Relaxed surfaces of HfO2 (Pnma)

Miller indices refer to the conventional cell with roughly a = 5.6 Å, b = 3.3 Å, c = 6.5 Å. A slab's termination, or an adsorbate's site, needn't be the most stable one. Unless it was free, the lattice is the bulk crystal's, which may come from another functional.

A (001) slab (8 Hf and 16 O atoms), relaxed in r2SCAN:
24
Lattice="3.3168 0 0 0 5.5406 0 0 0 26.7671" pbc="T T F"
O 2.488 4.893 6.867
Hf 0.829 4.274 7.754
O 0.829 2.212 7.866
Hf 2.488 1.589 9.104
O 0.829 0.185 9.227
O 2.488 3.67 9.17
O 0.829 2.643 10.762
Hf 2.488 4.121 11.139
O 2.488 0.731 11.184
O 0.829 4.742 12.263
Hf 0.829 1.34 12.417
O 2.488 2.821 12.82
O 2.488 0.051 13.947
Hf 0.829 4.11 14.351
O 0.829 1.971 14.504
Hf 2.488 1.351 15.628
O 2.488 3.502 15.583
O 0.829 5.413 16.005
O 0.829 2.955 17.541
O 2.488 0.899 17.597
Hf 2.488 4.359 17.663
O 0.829 4.983 18.901
Hf 0.829 1.504 19.013
O 2.488 2.122 19.9

A (101) slab (12 Hf and 24 O atoms), relaxed in r2SCAN:
36
Lattice="3.3168 0 0 0 8.5169 0 0 0 26.4698" pbc="T T F"
O 0.829 8.146 6.379
Hf 2.488 7.838 7.419
O 0.829 3.254 7.538
O 2.488 5.904 8.062
Hf 2.488 2.934 8.501
O 2.488 0.98 8.922
O 0.829 7.693 8.874
Hf 0.829 5.804 9.537
O 2.488 4.397 9.905
O 0.829 2.552 10.327
Hf 0.829 0.427 10.478
O 2.488 6.992 10.594
O 2.488 1.115 11.692
Hf 2.488 3.273 11.724
O 0.829 5.212 11.695
O 0.829 7.776 12.335
Hf 2.488 6.47 12.588
O 0.829 2.698 12.951
O 2.488 4.51 13.519
Hf 0.829 0.739 13.882
O 2.488 7.95 14.135
Hf 0.829 3.936 14.746
O 2.488 1.996 14.775
O 0.829 6.093 14.778
O 0.829 0.217 15.876
Hf 2.488 6.781 15.992
O 2.488 4.657 16.142
O 0.829 2.812 16.565
Hf 2.488 1.405 16.932
O 0.829 6.228 17.548
O 2.488 8.032 17.595
Hf 0.829 4.275 17.969
O 0.829 1.304 18.408
O 2.488 3.954 18.932
Hf 0.829 7.887 19.051
O 2.488 7.58 20.091

A (011) slab (16 Hf and 32 O atoms), relaxed in r2SCAN:
48
Lattice="5.5406 0 0 0 7.2691 0 0 0 26.2719" pbc="T T F"
O 2.345 0.382 7.618
O 0.426 4.016 7.618
O 4.68 1.834 8.126
O 3.631 5.468 8.126
Hf 1.227 1.827 8.471
Hf 1.543 5.461 8.471
Hf 3.951 0.087 8.971
Hf 4.36 3.722 8.971
O 2.277 3.543 9.098
O 0.493 7.177 9.098
O 2.663 1.241 10.033
O 0.107 4.876 10.033
O 0.252 2.306 10.439
O 2.518 5.941 10.439
O 4.665 0.096 11.102
O 3.646 3.73 11.102
Hf 1.266 0.276 11.29
Hf 1.504 3.91 11.29
Hf 4.137 1.923 12.058
Hf 4.174 5.558 12.058
O 2.01 2.081 12.215
O 0.761 5.715 12.215
O 5.438 3.407 12.932
O 2.873 7.042 12.932
O 0.103 0.835 13.34
O 2.667 4.47 13.34
O 3.531 2.162 14.057
O 4.78 5.796 14.057
Hf 1.404 2.319 14.213
Hf 1.366 5.953 14.213
Hf 4.036 0.332 14.982
Hf 4.274 3.967 14.982
O 1.895 0.512 15.17
O 0.875 4.147 15.17
O 5.288 1.936 15.833
O 3.023 5.571 15.833
O 2.877 3.001 16.239
O 5.434 6.635 16.239
O 3.263 0.7 17.174
O 5.048 4.334 17.174
Hf 1.181 0.52 17.3
Hf 1.59 4.155 17.3
Hf 4.313 2.416 17.801
Hf 3.997 6.05 17.801
O 0.861 2.408 18.146
O 1.909 6.043 18.146
O 5.115 0.226 18.654
O 3.196 3.861 18.654

A (102) slab (16 Hf and 32 O atoms), relaxed in r2SCAN:
48
Lattice="3.3168 0 0 0 12.8309 0 0 0 26.108" pbc="T T F"
O 3.308 7.104 7.412
O 0.776 2.203 7.54
O 1.008 11.885 7.998
O 1.191 9.438 8.111
O 1.937 4.909 8.233
Hf 1.63 7.422 8.368
Hf 0.279 3.826 8.498
Hf 2.802 10.653 8.748
Hf 0.918 0.842 8.993
O 2.527 2.225 9.488
O 2.591 12.533 9.782
O 2.581 8.888 10.1
O 0.897 6.836 10.195
O 0.736 3.891 10.588
O 0.841 10.8 10.687
O 0.88 1.246 11.153
Hf 0.914 8.765 11.413
Hf 2.521 2.523 11.561
Hf 0.818 5.584 11.769
Hf 2.497 11.903 11.781
O 2.519 7.057 12.147
O 2.462 4.474 12.425
O 2.513 9.949 12.587
O 2.507 0.908 13.002
O 0.832 11.915 13.044
O 0.827 2.874 13.46
O 0.878 8.348 13.621
O 0.821 5.765 13.899
Hf 0.843 0.92 14.265
Hf 2.522 7.239 14.278
Hf 0.819 10.3 14.486
Hf 2.426 4.058 14.633
O 2.46 11.577 14.893
O 2.499 2.023 15.359
O 2.604 8.931 15.458
O 0.759 3.935 15.947
O 2.443 5.986 15.851
O 0.749 0.289 16.264
O 0.813 10.598 16.558
Hf 2.422 11.981 17.054
Hf 0.538 2.17 17.298
Hf 3.061 8.996 17.549
Hf 1.71 5.401 17.678
O 1.403 7.913 17.813
O 2.149 3.385 17.935
O 2.332 0.938 18.048
O 2.564 10.619 18.506
O 0.032 5.719 18.634

A (001) slab (32 Hf and 64 O atoms), relaxed in r2SCAN:
96
Lattice="6.4575 0 0 -0.3569 11.3833 0 0 0 26.7671" pbc="T T F"
O 3.574 3.068 6.779
O 1.951 5.942 6.751
O 0.278 8.822 6.762
O 5.879 0.606 7.28
Hf 2.289 4.26 7.727
Hf 0.679 7.114 7.706
O 2.373 0.261 7.822
Hf 4.02 1.471 7.809
Hf 5.52 9.945 7.801
O 0.459 3.282 7.857
O 5.336 6.091 7.886
O 3.746 8.946 7.871
Hf 0.709 1.368 8.828
O 2.519 2.44 9.092
O 1.036 5.466 9.124
Hf 4.022 7.18 9.129
O 1.977 7.894 9.141
Hf 5.689 4.389 9.191
O 3.592 4.952 9.209
O 5.815 8.255 9.152
Hf 2.381 10.021 9.172
O 4.161 11.106 9.176
O 5.119 2.3 9.328
O 0.312 10.613 9.277
O 0.944 3.592 10.731
O 5.725 6.296 10.722
O 2.83 0.547 10.778
O 4.07 9.16 10.76
Hf 3.121 2.784 11.016
O 0.242 1.08 11.063
Hf 1.428 5.656 11.108
Hf -0.262 8.521 11.132
O 4.943 3.937 11.219
O 3.268 6.757 11.163
O 1.609 9.575 11.204
Hf 4.503 11.353 11.163
O 2.783 4.528 12.209
O 1.098 7.383 12.215
O 4.535 1.722 12.261
O 5.911 10.263 12.266
Hf 6.363 2.821 12.354
Hf 4.609 5.634 12.428
Hf 2.943 8.476 12.445
Hf 1.29 11.36 12.373
O 1.993 2.135 12.69
O 0.31 5.028 12.836
O 5.085 7.837 12.8
O 3.418 10.658 12.865
O 4.352 3.626 13.911
O 2.716 6.437 13.896
O 1.061 9.198 13.894
O 6.079 0.693 14.001
Hf 4 1.394 14.346
Hf 2.242 4.22 14.29
Hf 0.56 7.047 14.294
Hf 5.347 9.93 14.349
O 0.422 3.089 14.447
O 2.15 0.313 14.459
O 5.167 5.977 14.501
O 3.527 8.821 14.521
O 2.57 2.517 15.483
O 0.878 5.317 15.543
O 5.694 8.151 15.529
Hf 5.509 4.22 15.583
Hf 3.823 7.092 15.622
Hf 2.12 9.945 15.569
Hf 0.736 1.359 15.693
O 3.966 11.046 15.674
O 0.088 10.516 15.936
O 5.054 2.161 15.956
O 3.325 4.904 16
O 1.691 7.683 15.996
O 2.726 0.874 17.376
Hf 3.296 2.965 17.524
O 1.201 3.523 17.486
O 4.391 9.178 17.458
O 1.778 9.673 17.545
O 0.132 1.013 17.624
O 5.1 4.039 17.569
Hf 1.637 5.764 17.575
O 6.049 6.466 17.583
O 3.438 6.829 17.599
Hf 0 8.589 17.563
Hf 4.433 11.317 17.889
O 4.526 1.856 18.845
O 2.944 4.655 18.824
Hf 1.639 0.05 18.905
O 1.361 7.521 18.861
Hf 3.137 8.515 18.937
O 6.094 10.221 18.902
Hf 6.359 2.832 18.973
Hf 4.745 5.683 19.015
O 3.138 10.567 19.439
O 1.195 1.654 19.926
O 6.015 4.502 19.959
O 4.351 7.386 19.974
